Relaxed structures: amorphous SiO2/HfO2 with an oxide layer of 50% Tc and 50% Y

Each slab has the added oxide between SiO2 below and HfO2 above. Learned potentials melted, quenched and relaxed it. DFT then relaxed only its middle, for up to 12 steps.

A slab (Hf24O116Si24Tc4Y4), relaxed in r2SCAN:
172
Lattice="10.5 0 0 0 10.5 0 0 0 31" pbc="T T F"
O 4.976 3.59 5.386
O 7.311 4.863 5.437
O 5.118 6.359 5.446
O 6.064 8.851 5.498
O 5.819 0.955 5.587
O 8.28 0.032 5.719
O 8.697 2.614 5.692
O 0.345 1.408 5.765
O 3.318 1.573 5.864
Si 5.746 4.946 5.902
Si 4.845 2.131 6.138
O 3.46 8.271 6.101
Si 6.719 10.214 6.123
Si 8.514 4.124 6.25
O 9.864 5.05 6.195
Si 5.002 7.804 6.176
Si 9.296 1.217 6.268
Si 1.825 1.175 6.442
O 1.703 10.051 6.448
O 1.164 7.209 6.653
Si 2.095 8.552 6.928
Si 0.31 5.913 7.227
O 5.679 4.941 7.535
O 5.481 2.404 7.648
O 1.847 2.175 7.73
O 7.958 3.794 7.746
O 5.318 7.782 7.776
O 6.62 9.999 7.76
O 9.252 0.925 7.898
O 1.253 4.799 7.959
Si 6.4 3.652 8.219
O 9.771 6.56 8.252
O 2.117 8.838 8.526
Si 1.799 3.466 8.709
Si 5.643 9.071 8.709
O 8.858 8.914 8.927
O 4.357 10.012 9.027
Si 9.201 10.486 9.174
O 3.107 3.945 9.546
Si 9.449 7.507 9.505
Si 3.075 9.304 9.736
O 0.651 3.092 9.825
O 6.315 3.426 9.816
O 0.103 0.109 9.926
O 8.067 0.584 10.14
O 6.152 8.505 10.113
O 8.213 6.94 10.365
O 0.136 7.635 10.599
O 3.442 7.985 10.553
O 2.473 10.385 10.758
Si 3.295 4.263 11.161
Si 7.111 7.784 11.167
Si 0.979 0.183 11.268
Si 5.886 2.79 11.256
O 6.022 1.144 11.452
Si 0.638 3.102 11.451
Si 7.44 0.379 11.588
O 4.368 3.154 11.628
O 3.799 5.726 11.595
O 1.875 4.042 11.903
O 0.928 1.597 11.995
Si 3.367 7.249 12
O 7.563 9.219 11.989
O 9.77 3.546 12.146
O 6.573 6.659 12.173
Si 0.4 7.916 12.202
O 6.873 3.415 12.348
O 0.44 9.567 12.319
O 1.817 7.24 12.528
O 8.354 0.941 12.812
O 4.265 8.028 13.064
O 9.723 7.615 13.256
Hf 8.408 3.017 13.47
Si 6.889 6.205 13.704
Hf 8.641 9.462 13.997
O 8.051 5.084 14.092
O 7.443 7.63 14.36
O 5.56 5.897 14.539
O 2.216 3.286 14.848
Y 5.288 8.441 14.834
O 6.943 10.114 14.779
O 10.052 0.205 14.851
O 0.463 5.501 15.002
O 7.077 2.355 15.072
O 9.875 2.962 15.057
O 4.6 0.115 15.33
O 1.855 9.23 15.312
Hf 9.222 6.628 15.54
Tc 0.809 3.864 15.55
O 9.454 8.611 15.712
Tc 5.916 1.1 15.901
Y 6.211 4.396 16.123
Tc 0.545 9.87 16.135
O 4.991 2.461 16.461
O 7.531 6.109 16.495
O 4.219 8.059 16.79
O 1.003 0.826 16.971
O 4.423 5.433 17.093
O 0.977 3.849 17.214
O 6.566 0.461 17.297
O 9.83 6.33 17.362
O 0.44 8.95 17.658
Tc 4.123 6.842 18.034
O 2.421 6.7 18.25
O 6.762 4.306 18.266
Hf 7.991 6.079 18.489
O 5.955 7.09 18.551
Y 0.583 0.142 19.236
Y 0.412 6.834 19.395
O 8.783 7.75 19.42
O 9.388 1.313 19.569
O 9.424 5.112 19.617
O 4.763 2.078 19.692
O 4.318 5.301 19.745
O 3.976 8.185 19.682
Hf 5.714 3.755 19.96
O 2.31 0.24 20.446
O 0.678 8.77 20.456
O 6.964 5.806 20.591
Hf 5.756 7.484 20.588
O 7.374 3.191 21
O 2.274 3.271 21.012
O 2.001 6.651 21.032
O 7.004 8.854 21.118
Hf 3.542 1.674 21.217
Hf 8.75 1.739 21.317
Hf 8.938 8.575 21.293
Hf 2.763 8.772 21.256
Hf 8.615 4.919 21.403
Hf 3.102 5.024 21.393
O 9.81 3.298 21.876
O 4.687 3.518 21.861
O 9.589 6.734 21.851
O 4.48 6.868 21.947
O 4.235 10.222 21.883
O 9.574 10.408 21.868
O 3.243 1.578 23.513
O 8.494 1.574 23.512
O 3.245 5.071 23.508
O 8.493 5.076 23.508
O 3.243 8.587 23.505
O 8.491 8.586 23.504
O 0.518 1.576 23.711
O 5.769 1.573 23.701
O 0.515 5.073 23.705
O 5.767 5.069 23.708
O 0.516 8.578 23.701
O 5.765 8.572 23.705
Hf 4.65 3.32 23.999
Hf 9.902 3.323 23.999
Hf 4.656 6.821 23.995
Hf 9.903 6.826 23.992
Hf 4.65 10.323 23.993
Hf 9.9 10.326 23.996
Hf 1.987 1.575 25.099
Hf 7.233 1.571 25.094
Hf 1.988 5.073 25.09
Hf 7.238 5.07 25.093
Hf 1.987 8.578 25.089
Hf 7.238 8.575 25.09
O 0.837 3.327 25.525
O 3.278 3.325 25.471
O 6.086 3.319 25.523
O 8.526 3.325 25.467
O 0.841 6.826 25.513
O 3.28 6.827 25.46
O 6.091 6.821 25.519
O 8.53 6.827 25.461
O 0.834 10.323 25.523
O 3.276 10.326 25.467
O 6.083 10.323 25.519
O 8.525 10.323 25.469

A slab (Hf24O116Si24Tc4Y4), relaxed in r2SCAN:
172
Lattice="10.5 0 0 0 10.5 0 0 0 32" pbc="T T F"
O 4.485 0.013 5.407
O 4.401 7.62 5.47
O 4.502 2.638 5.954
O 2.312 8.982 6.048
Si 3.951 9.093 6.006
O 3.802 5.15 6.149
Si 5.057 1.201 6.404
O 6.688 1.162 6.569
O 2.048 3.235 6.782
Si 3.596 3.694 6.798
Si 4.222 6.594 6.751
O 0.42 6.954 7.184
Si 1.615 8.083 7.257
O 10.227 4.294 7.407
O 8.996 0.065 7.456
O 5.656 6.439 7.493
O 4.698 9.013 7.47
O 8.428 6.353 7.683
O 2.917 7.122 7.665
Si 7.608 0.792 7.885
O 4.47 0.941 7.922
Si 0.862 3.185 7.882
Si 9.959 5.845 7.923
O 0.477 1.61 8.065
O 0.916 9.347 8.057
Si 10.395 0.1 8.319
O 4.059 3.789 8.345
Si 6.963 6.134 8.385
Si 5.059 10.08 8.618
O 6.933 4.547 8.676
O 8.03 2.126 8.757
O 6.671 10.283 8.784
O 1.39 3.783 9.309
O 10.257 5.824 9.525
Si 7.272 3.264 9.595
O 6.865 7.085 9.71
Si 4.42 3.483 9.888
O 4.228 9.769 9.904
O 9.96 10.409 9.87
O 5.838 2.714 10.046
Si 0.827 4.905 10.329
O 4.55 4.923 10.644
O 3.465 2.538 10.791
O 2.067 5.782 10.811
O 8.155 3.561 10.923
O 8.88 8.187 10.99
Si 7.321 7.792 11.085
Si 10.069 9.302 11.058
O 0.965 8.572 11.154
Si 3.541 5.894 11.472
Y 2.967 9.221 11.453
O 0.082 4.231 11.608
O 6.551 9.131 11.561
O 4.037 7.365 11.668
O 5.051 0.725 12.135
Si 3.698 1.659 12.145
Si 9.184 3.664 12.157
O 2.485 0.672 12.335
O 7.075 6.677 12.277
O 9.847 10.177 12.423
Si 6.21 10.261 12.671
O 7.495 0.698 13.012
O 9.501 2.299 12.982
O 3.362 5.259 12.994
O 0.761 6.23 13.183
Si 9.075 0.77 13.271
O 8.498 4.671 13.26
O 4.005 2.728 13.377
Si 7.207 5.616 13.448
Si 4.244 4.235 13.826
O 5.883 4.636 13.757
O 2.339 8.382 13.837
O 5.804 9.54 14.059
Tc 1.075 7.382 14.32
O 10.023 8.293 14.515
O 3.219 0.536 14.845
O 9.408 0.343 14.858
O 7.25 6.361 14.923
O 3.972 4.488 15.423
Y 6.437 8.319 15.594
Si 9.805 9.502 15.661
O 1.488 6.624 15.831
O 1.035 1.597 15.884
O 5.363 1.962 15.964
Tc 4.146 0.779 16.199
Y 5.942 5.019 16.172
O 8.531 8.963 16.515
O 9.551 3.216 16.577
O 4.792 6.976 16.551
O 0.639 9.417 16.581
O 4.829 9.704 16.768
Tc 0.57 2.683 17.053
O 7.2 3.452 17.195
O 1.601 4.068 17.161
Y 3.116 5.742 17.178
O 7.279 0.625 17.278
O 3.121 1.346 17.419
O 6.639 7.922 17.887
Tc 7.081 2.041 18.149
O 4.907 4.694 18.131
Hf 4.8 8.401 18.431
O 2.848 7.707 18.493
Hf 1.075 8.796 18.473
O 10.044 7.417 18.575
Hf 8.315 8.612 18.602
O 0.526 2.178 18.811
O 9.893 9.984 18.964
O 5.64 2.14 19.124
O 8.419 2.196 19.25
O 2.706 5.195 19.456
O 4.492 10.028 19.511
O 1.879 10.401 19.533
O 9.905 4.649 19.67
O 3.054 2.631 19.785
O 7.318 9.895 19.793
Hf 4.595 4 19.933
Hf 1.308 3.888 20.113
O 7.995 7.142 20.171
O 4.936 7.293 20.198
Hf 0.195 0.643 20.341
Hf 9.949 6.598 20.504
O 1.116 7.985 20.491
Hf 3.471 0.764 20.579
O 6.642 4.599 20.562
Hf 2.876 6.909 20.809
Hf 8.441 3.639 20.919
O 10.181 2.445 21.296
O 1.115 5.683 21.398
Hf 6.413 6.548 21.358
O 4.184 5.279 21.56
O 7.407 1.897 21.723
O 9.561 10.108 21.746
Hf 7.584 10.24 21.651
O 4.704 2.714 21.885
O 1.927 3.409 21.915
O 1.656 0.646 21.958
O 9.009 5.158 22.016
O 4.31 0.172 22.327
O 7.138 8.327 22.357
O 9.792 7.491 22.541
O 3.353 7.697 22.567
Hf 0.732 2.254 23.124
Hf 3.477 4.033 23.091
Hf 6.034 2.152 23.345
Hf 0.318 5.772 23.4
O 6.564 6.072 23.377
Hf 0.188 9.186 23.43
O 6.888 0.148 23.566
O 2.343 5.519 23.711
Hf 3.246 0.428 23.946
O 10.436 3.853 23.992
Hf 8.109 7.471 24.027
O 10.395 0.684 24.089
O 2.494 2.356 24.118
O 5.128 3.98 24.22
O 1.961 9.483 24.25
O 7.916 2.559 24.284
O 0.874 7.394 24.497
Hf 2.966 7.552 24.501
O 9.051 9.15 24.645
O 9.172 5.893 24.733
O 4.963 1.17 24.77
Hf 8.684 0.809 25.204
Hf 5.77 5.693 25.243
O 4.083 9.284 25.201
Hf 6.002 9.735 25.183
Hf 8.809 3.936 25.418
O 6.568 7.763 25.354
O 4.016 6.424 25.745
O 7.154 4.694 26.217
O 9.407 2.28 26.323
O 7.242 0.117 26.374

A slab (Hf24O116Si24Tc4Y4), relaxed in r2SCAN:
172
Lattice="10.5 0 0 0 10.5 0 0 0 31" pbc="T T F"
O 0.985 2.749 5.328
O 1.237 5.369 5.455
O 4.037 5.784 5.526
O 2.121 0.061 5.702
O 10.129 0.573 5.703
O 2.299 7.861 5.68
O 9.185 4.072 5.911
Si 1.067 1.28 6.037
Si 0.334 4.105 6.025
O 6.572 4.59 6.014
Si 2.515 6.272 6.003
O 8.583 8.67 6.008
O 7.373 2.01 6.09
O 6.233 7.219 6.074
Si 5.492 5.781 6.34
Si 7.741 3.559 6.542
O 6.373 9.893 6.547
Si 1.964 9.177 6.577
Si 9.562 9.841 6.616
Si 7.108 8.425 6.706
Si 7.122 0.737 7.105
O 0.416 9.106 7.127
O 8.574 0.166 7.632
O 1.441 1.63 7.606
O 0.587 4.054 7.626
O 2.531 6.176 7.621
O 5.068 5.57 7.9
O 2.905 9.26 7.903
O 7.752 3.458 8.197
O 3.155 3.699 8.171
Si 1.657 3.068 8.343
O 7.347 8.009 8.266
O 6.284 1.317 8.362
Si 3.575 5.255 8.455
Si 6.798 2.632 9.212
Si 2.5 9.242 9.49
O 1.031 9.838 9.732
Si 7.698 8.314 9.804
O 1.346 2.752 9.89
O 8.943 9.362 9.876
O 5.57 3.463 9.968
O 3.523 5.474 10.041
O 2.453 7.765 10.122
O 8.219 6.837 10.28
O 3.526 10.123 10.435
O 7.643 2.638 10.65
O 6.499 8.861 10.696
Si 10.221 9.866 10.691
Si 2.531 6.384 10.918
O 10.151 0.954 11.078
O 1.135 5.607 11.106
Si 0.84 2.036 11.252
Si 6.505 3.637 11.338
Si 8.072 6.187 11.732
O 6.774 5.176 11.753
O 10.423 8.819 11.941
Si 3.164 0.068 11.956
O 2.062 1.216 11.972
O 9.243 5.152 12.052
O 0.467 3.248 12.24
Si 0.289 4.86 12.29
O 3.172 6.582 12.405
O 4.504 0.754 12.712
O 5.96 2.899 12.675
Y 6.42 9.495 12.707
O 8.123 7.451 12.781
O 2.797 9.262 12.842
O 8.421 10.002 13.035
Si 9.279 8.666 13.125
Si 4.706 2.246 13.414
Si 3.527 7.885 13.377
O 5.074 8.07 13.497
O 3.502 3.232 13.662
O 0.766 5.393 13.725
Y 2.637 5.074 14.544
O 9.93 8.282 14.524
O 2.831 7.336 14.742
O 5.226 1.904 15.029
O 6.873 9.463 15.154
O 9.281 2.86 15.433
Y 0.935 7.612 15.75
O 4.755 4.591 15.82
O 9.206 0.141 16.299
O 2.772 2.857 16.285
Tc 4.441 2.988 16.28
O 2.105 9.566 16.306
O 1.525 5.5 16.432
Tc 7.747 9.823 16.589
Tc 9.448 3.325 17.022
O 9.414 5.078 17.104
O 4.052 0.606 17.38
O 6.768 0.361 17.485
O 8.066 8.377 17.544
Tc 3.148 9.72 17.647
O 0.486 2.891 17.702
O 4.985 2.908 17.903
O 4.226 8.401 17.91
O 8.135 2.707 17.956
O 1.059 7.552 18.018
Hf 0.712 5.571 18.228
O 2.315 9.891 19.187
O 2.053 4.691 19.44
O 9.842 4.177 19.725
O 6.226 6.707 19.814
O 10.014 6.681 19.767
Y 8.079 8.124 19.841
O 6.234 9.321 19.822
O 9.907 9.386 19.782
O 2.85 1.962 19.922
O 6.418 4.034 19.896
O 6.393 1.554 19.96
O 9.861 1.659 19.982
O 2.854 7.207 20.032
Hf 4.781 2.791 20.124
Hf 4.743 8.002 20.15
Hf 0.962 8.169 20.066
Hf 8.096 2.84 20.218
Hf 0.998 2.935 20.21
O 4.349 4.388 21.268
Hf 2.711 5.616 21.347
Hf 6.351 0.131 21.376
Hf 9.82 0.181 21.369
Hf 2.794 0.428 21.416
Hf 6.362 5.462 21.368
Hf 9.785 5.477 21.43
O 4.34 9.621 21.373
O 1.228 9.643 21.516
O 8.09 9.608 21.572
O 1.071 4.315 21.709
O 8.133 4.268 21.667
O 4.607 1.645 21.839
O 8.088 6.782 21.775
O 0.999 6.905 21.822
O 8.083 1.595 21.855
O 1.094 1.66 21.858
O 4.645 6.851 21.864
O 2.819 0.466 23.509
O 6.328 0.47 23.506
O 9.829 0.469 23.502
O 2.817 5.718 23.51
O 6.326 5.723 23.506
O 9.824 5.722 23.513
O 2.822 2.99 23.708
O 6.324 2.994 23.699
O 9.823 2.997 23.7
O 2.832 8.243 23.705
O 6.331 8.246 23.697
O 9.834 8.244 23.705
Hf 1.071 1.876 23.991
Hf 4.574 1.879 23.994
Hf 8.076 1.878 23.988
Hf 1.081 7.127 23.999
Hf 4.581 7.13 23.992
Hf 8.081 7.129 23.993
Hf 2.823 4.462 25.094
Hf 6.326 4.463 25.088
Hf 9.823 4.462 25.093
Hf 2.832 9.712 25.094
Hf 6.333 9.712 25.089
Hf 9.834 9.715 25.089
O 1.075 0.501 25.463
O 4.577 0.503 25.462
O 8.085 0.503 25.457
O 1.069 3.31 25.52
O 4.577 3.314 25.519
O 8.072 3.313 25.516
O 1.075 5.751 25.47
O 4.573 5.753 25.46
O 8.072 5.755 25.466
O 1.085 8.559 25.526
O 4.587 8.562 25.52
O 8.08 8.562 25.518

A slab (Hf24O116Si24Tc4Y4), relaxed in r2SCAN:
172
Lattice="10.5 0 0 0 10.5 0 0 0 31" pbc="T T F"
O 5.09 1.649 5.33
O 2.459 2.173 5.346
O 3.092 10.142 5.313
O 7.808 2.2 5.595
O 2.63 7.328 5.62
Si 3.602 1.123 5.816
O 10.441 2.784 5.91
O 6.095 4.151 5.857
Si 6.279 2.517 6.047
O 2.141 4.635 6.004
O 9.418 0.23 6.074
O 0.182 6.115 6.066
Si 1.507 3.139 6.243
Si 3.26 8.761 6.163
Si 9.194 1.832 6.372
Si 1.749 6.162 6.396
O 4.846 8.746 6.387
O 8.343 5.433 6.503
O 9.32 8.074 6.63
Si 6.777 5.261 6.847
O 6.265 6.781 6.802
O 7.219 9.412 6.925
Si 9.443 6.507 7.002
Si 8.832 9.543 7.026
Si 6.088 8.315 7.293
O 3.617 1.126 7.447
O 6.202 2.205 7.646
O 2.619 8.9 7.641
O 1.699 2.822 7.837
O 8.988 1.961 7.997
O 1.749 6.509 8.003
O 6.53 4.688 8.347
Si 3.077 2.262 8.474
O 9.324 9.931 8.525
O 4.138 3.494 8.574
O 9.465 6.393 8.633
Si 5.746 3.326 8.724
Si 2.61 7.685 8.715
O 5.972 8.357 8.925
O 3.969 6.852 9.029
Si 9.16 0.887 9.21
O 2.908 1.555 9.902
Si 5.24 7.335 9.94
O 10.461 1.202 10.102
O 2.079 8.293 10.096
O 6.183 2.881 10.194
Si 9.162 6.712 10.209
O 7.91 0.757 10.264
O 5.869 5.954 10.505
O 8.123 7.973 10.499
O 8.421 5.414 10.891
O 0.001 7.1 11.014
O 5.471 8.32 11.247
Si 1.147 8.181 11.418
Si 3.097 1.524 11.518
Si 0.267 0.752 11.639
Si 6.98 5.569 11.647
Si 7.05 8.241 11.705
O 0.529 9.651 11.723
O 4.158 2.766 11.828
Si 5.769 2.887 11.751
Si 7.844 0.676 11.879
O 3.763 0.231 12.14
O 1.55 1.629 12.107
O 9.334 1.001 12.444
O 6.595 1.606 12.425
O 6.414 4.247 12.386
O 7.324 9.686 12.424
O 7.129 6.888 12.627
O 1.961 7.641 12.681
O 3.458 5.716 13.625
Y 4.992 10.164 13.736
Si 2.96 7.338 13.937
O 4.279 8.246 13.881
O 4.429 3.039 14.321
Tc 3.977 4.551 14.922
O 1.535 1.726 15.308
O 2.29 7.363 15.367
O 6.616 9.895 15.441
O 3.933 0.399 15.602
O 8.616 4.281 15.595
O 5.323 5.24 15.728
O 8.664 7.942 15.772
O 2.738 4.312 16.009
Tc 2.397 0.824 16.428
Tc 7.342 8.685 16.49
O 1.371 9.994 16.8
O 6.16 7.561 16.885
Tc 9.05 4.391 17.211
O 0.179 4.787 17.275
Y 2.611 7.885 17.442
O 5.463 2.797 17.453
O 2.752 1.885 17.733
Y 5.435 0.821 17.947
O 8.639 2.835 17.927
O 8.03 5.678 17.908
O 7.772 9.584 17.925
Y 5.54 4.786 18.031
O 3.671 6.134 18.127
O 3.707 9.689 18.069
O 1.774 7.868 19.6
O 6.928 0.898 19.723
O 4.345 0.991 19.833
O 4.332 4.247 19.831
O 6.943 4.386 19.839
O 9.505 7.852 19.776
O 9.454 0.814 19.875
O 1.829 4.313 19.927
O 9.485 4.395 19.868
O 7.003 7.815 19.936
O 1.828 0.871 19.987
Hf 8.414 2.593 20.127
Hf 3.172 6.048 20.125
O 4.203 7.875 20.068
Hf 3.194 9.676 20.143
Hf 8.354 6.148 20.213
Hf 8.362 9.551 20.171
Hf 3.029 2.609 20.264
Hf 0.51 7.855 21.289
Hf 0.415 0.815 21.394
Hf 5.737 0.913 21.423
Hf 0.442 4.39 21.381
Hf 5.671 7.857 21.429
Hf 5.705 4.313 21.451
O 9.847 2.608 21.577
O 4.614 6.027 21.611
O 9.837 6.152 21.62
O 9.835 9.55 21.605
O 4.625 9.714 21.622
O 4.537 2.604 21.715
O 7.144 2.593 21.8
O 1.852 6.176 21.782
O 1.866 9.517 21.791
O 7.147 9.668 21.812
O 1.843 2.622 21.88
O 7.137 6.064 21.864
O 0.736 0.863 23.511
O 5.985 0.858 23.522
O 0.731 4.359 23.511
O 5.981 4.353 23.524
O 5.982 7.849 23.524
O 0.733 7.861 23.512
O 3.265 0.858 23.706
O 8.513 0.856 23.716
O 3.26 4.362 23.709
O 8.508 4.353 23.724
O 3.262 7.861 23.708
O 8.511 7.855 23.719
Hf 2.147 2.609 23.99
Hf 7.396 2.603 24.011
Hf 2.146 6.11 23.992
Hf 7.396 6.104 24.01
Hf 2.147 9.61 23.992
Hf 7.399 9.605 24.006
Hf 4.731 0.857 25.103
Hf 9.988 0.857 25.101
Hf 4.729 4.358 25.105
Hf 9.988 4.354 25.103
Hf 4.729 7.857 25.105
Hf 9.986 7.856 25.102
O 0.783 2.61 25.468
O 3.584 2.609 25.519
O 6.026 2.604 25.483
O 8.841 2.603 25.536
O 0.782 6.108 25.469
O 3.584 6.111 25.524
O 6.027 6.102 25.483
O 8.842 6.108 25.532
O 0.781 9.612 25.467
O 3.583 9.608 25.527
O 6.026 9.606 25.474
O 8.84 9.608 25.532

A slab (Hf24O116Si24Tc4Y4), relaxed in r2SCAN:
172
Lattice="10.5 0 0 0 10.5 0 0 0 31" pbc="T T F"
O 4.387 8.602 5.303
O 2.157 7.042 5.443
O 7.006 9.18 5.468
O 1.742 9.541 5.521
O 4.971 0.527 5.713
O 9.665 8.575 5.731
Si 2.89 8.423 5.878
Si 5.517 9.542 6.02
O 10.315 5.756 6.123
O 5.868 2.868 6.158
O 2.182 4.626 6.183
O 7.888 6.806 6.227
O 10.125 0.453 6.251
O 8.047 4.34 6.327
Si 8.16 8.385 6.302
Si 0.329 9.527 6.341
Si 1.388 6 6.42
O 3.144 2.26 6.466
Si 4.702 1.822 6.624
O 0.4 2.81 6.641
Si 8.85 5.644 6.791
Si 1.938 3.24 6.946
Si 7.188 3.207 7.049
Si 9.874 1.693 7.222
O 8.286 2.009 7.205
O 3.113 8.473 7.495
O 5.635 9.435 7.633
O 8.072 8.752 7.896
O 0.643 9.047 7.878
O 1.496 6.551 7.952
O 4.987 1.571 8.217
O 8.966 5.626 8.415
Si 1.843 8.073 8.42
O 1.97 3.516 8.53
O 6.578 3.609 8.519
O 10.328 1.296 8.707
Si 6.776 9.222 8.76
Si 5.447 2.725 9.265
O 7.259 0.09 9.487
O 4.17 3.559 9.714
Si 2.647 3.073 9.906
O 2.218 8.321 9.931
O 6.107 8.313 9.918
Si 9.194 5.448 10.022
O 2.161 1.512 10.071
Si 0.549 1.22 10.176
O 0.266 5.545 10.44
O 5.903 2.05 10.634
O 8.601 4.031 10.611
O 8.41 6.638 10.778
Si 6.858 0.794 10.882
O 0.301 10.307 10.914
O 10.467 2.356 11.185
O 2.158 3.837 11.203
Si 2.666 7.893 11.416
O 2.595 6.306 11.542
Si 5.728 8.659 11.467
O 8.149 1.454 11.552
Si 8.993 2.833 11.64
Si 1.406 5.199 11.568
O 4.162 8.396 11.762
O 6.075 10.219 11.793
Si 8.27 7.353 12.232
O 9.295 8.633 12.207
Si 0.197 9.42 12.258
O 6.712 7.803 12.402
O 1.541 8.522 12.396
O 0.789 5.057 13.02
O 8.838 3.324 13.201
O 8.592 6.443 13.483
O 0.257 10.259 13.659
O 6.225 2.741 13.834
O 8.591 0.989 14.138
Y 9.76 5.036 14.359
Tc 7.57 2.388 14.744
Si 9.925 0.379 14.863
O 2.76 2.333 15.217
O 2.977 5.822 15.206
O 0.565 7.091 15.159
O 3.014 8.524 15.548
O 8.16 3.737 15.638
O 6.695 6.399 15.599
O 0.267 1.468 15.756
Tc 2.12 7.102 15.864
O 6.966 1.355 16.023
O 0.805 4.214 16.064
O 9.405 9.963 16.126
Tc 2.046 3.117 16.498
O 5.87 9.053 16.552
Tc 6.466 7.311 16.972
O 3.306 4.041 17.215
O 8.027 8.158 17.331
O 4.681 7.11 17.407
Hf 0.175 0.354 17.52
O 1.694 9.735 17.465
O 1.89 6.849 17.616
Hf 7.244 10.261 17.594
Y 3.799 9.565 17.71
O 1.562 2.064 17.884
O 5.486 0.614 18.142
O 8.694 1.027 18.18
O 6.8 6.232 18.407
Y 4.691 5.293 18.719
O 6.143 3.627 19.332
O 7.171 9.251 19.447
O 10.438 8.613 19.517
O 3.278 0.648 19.555
O 0.192 0.667 19.648
O 3.341 8.527 19.568
Hf 1.641 7.372 19.66
Y 8.583 7.372 19.741
Hf 5.08 1.799 19.767
O 3.466 3.211 19.769
O 10.412 3.187 19.83
O 2.825 5.78 20.031
Hf 8.913 1.752 20.076
Hf 1.763 1.939 20.155
O 0.143 6.114 20.2
O 6.979 1.353 20.308
O 8.3 5.508 20.888
O 5.215 5.555 20.922
Hf 6.733 4.295 21.166
Hf 10.125 4.546 21.243
Hf 3.495 9.685 21.235
Hf 0.018 9.71 21.252
Hf 6.852 9.963 21.32
O 5.031 0.492 21.35
Hf 3.504 4.472 21.364
O 8.882 0.381 21.499
O 1.723 0.479 21.588
O 1.656 8.309 21.628
O 8.575 3.138 21.689
O 1.652 3.409 21.705
O 8.662 8.396 21.685
O 5.087 3.11 21.781
O 5.21 8.573 21.763
O 3.392 4.332 23.388
O 6.893 4.329 23.387
O 10.391 4.332 23.387
O 3.398 9.578 23.383
O 6.893 9.581 23.386
O 10.399 9.583 23.383
O 3.395 1.804 23.574
O 6.89 1.804 23.578
O 10.392 1.806 23.581
O 3.392 7.053 23.584
O 6.897 7.051 23.575
O 10.389 7.055 23.581
Hf 1.643 2.922 23.867
Hf 5.141 2.923 23.869
Hf 8.641 2.921 23.869
Hf 1.642 8.169 23.866
Hf 5.145 8.169 23.867
Hf 8.642 8.171 23.866
Hf 3.395 0.334 24.965
Hf 6.891 0.336 24.969
Hf 10.394 0.334 24.967
Hf 3.389 5.583 24.974
Hf 6.893 5.585 24.971
Hf 10.388 5.584 24.972
O 1.64 4.288 25.343
O 5.139 4.291 25.344
O 8.64 4.291 25.342
O 1.647 9.538 25.338
O 5.146 9.541 25.34
O 8.646 9.544 25.334
O 1.646 1.48 25.39
O 5.14 1.484 25.397
O 8.64 1.484 25.396
O 1.636 6.73 25.396
O 5.145 6.732 25.395
O 8.638 6.736 25.401
